Relaxed point defects in HfZr4O (C2/c)

Each is one defect in a periodic cell, named by the atoms that it adds and removes. Nearby atoms may have rearranged, and its site needn't be the most stable one. Unless it was free, the lattice is the bulk crystal's, which may come from another functional.

One interstitial O atom (Hf12O13Zr48), relaxed in r2SCAN with the lattice free:
73
Lattice="5.5739 8.4775 5.9132 -5.5654 8.4688 -5.9086 -14.2326 -0.0071 -0.0429" pbc="T T T"
Zr -17.189 8.043 -5.067
Hf -5.975 8.953 -4.427
Zr -8.967 8.046 -3.9
Zr -16.082 10.86 -3.913
Zr -4.832 6.169 -3.275
Zr -11.952 8.974 -3.29
Zr -4.836 11.799 -3.273
O -9.884 4.244 -2.983
O -17.009 7.069 -3.004
O -9.887 9.889 -2.977
Zr -7.814 5.154 -2.687
Zr -14.955 7.983 -2.701
Zr -7.831 10.815 -2.668
Zr -3.704 3.279 -2.057
Zr -10.809 6.096 -2.08
Zr -10.814 11.745 -2.083
Zr -3.703 8.93 -2.047
Hf -6.711 2.343 -1.503
Hf -13.835 5.179 -1.515
Hf -6.702 7.994 -1.499
Hf -13.836 10.821 -1.518
Hf -6.718 13.647 -1.499
Zr -9.74 3.271 -0.942
Zr -2.637 6.095 -0.919
Zr -9.748 8.92 -0.939
Zr -2.63 11.752 -0.921
Zr -9.748 14.578 -0.934
Zr -12.721 2.339 -0.354
Zr -12.725 7.979 -0.35
Zr -5.608 5.157 -0.33
Zr -5.606 10.81 -0.326
Zr -12.702 13.668 -0.329
Zr -5.606 16.454 -0.325
O -10.664 1.411 -0.032
O -3.55 4.242 -0.013
O -10.664 7.067 -0.038
O -3.545 9.897 -0.011
O -10.675 12.714 -0.04
O -3.55 15.533 -0.025
Zr -8.606 0.502 0.274
Zr -1.492 3.326 0.301
Zr -8.607 6.152 0.275
Zr -1.487 8.979 0.296
Zr -8.603 11.81 0.272
Zr -1.489 14.66 0.304
O -13.665 15.551 0.523
Zr -4.468 2.388 0.886
Zr -11.582 5.209 0.859
Zr -4.466 8.041 0.89
Zr -11.577 10.863 0.867
Zr -4.462 13.686 0.887
Hf -7.494 3.306 1.446
Hf -7.504 8.967 1.44
Hf -7.489 14.61 1.447
Hf -0.384 6.138 1.472
Hf -0.381 11.785 1.471
Zr -3.408 5.217 2.025
Zr -10.512 8.037 2.001
Zr -3.397 10.865 2.024
Zr -10.501 13.685 2.009
Zr -6.395 6.152 2.63
Zr 0.736 8.981 2.634
Zr -6.376 11.806 2.62
O -11.44 4.242 2.904
O -4.329 7.071 2.929
O -11.433 9.893 2.904
Zr -9.38 5.164 3.211
Zr -2.265 7.989 3.246
Zr -9.376 10.815 3.219
Zr 1.864 6.101 3.844
Zr -5.247 8.935 3.832
Hf -8.242 8.003 4.387
Zr 2.928 8.929 4.984
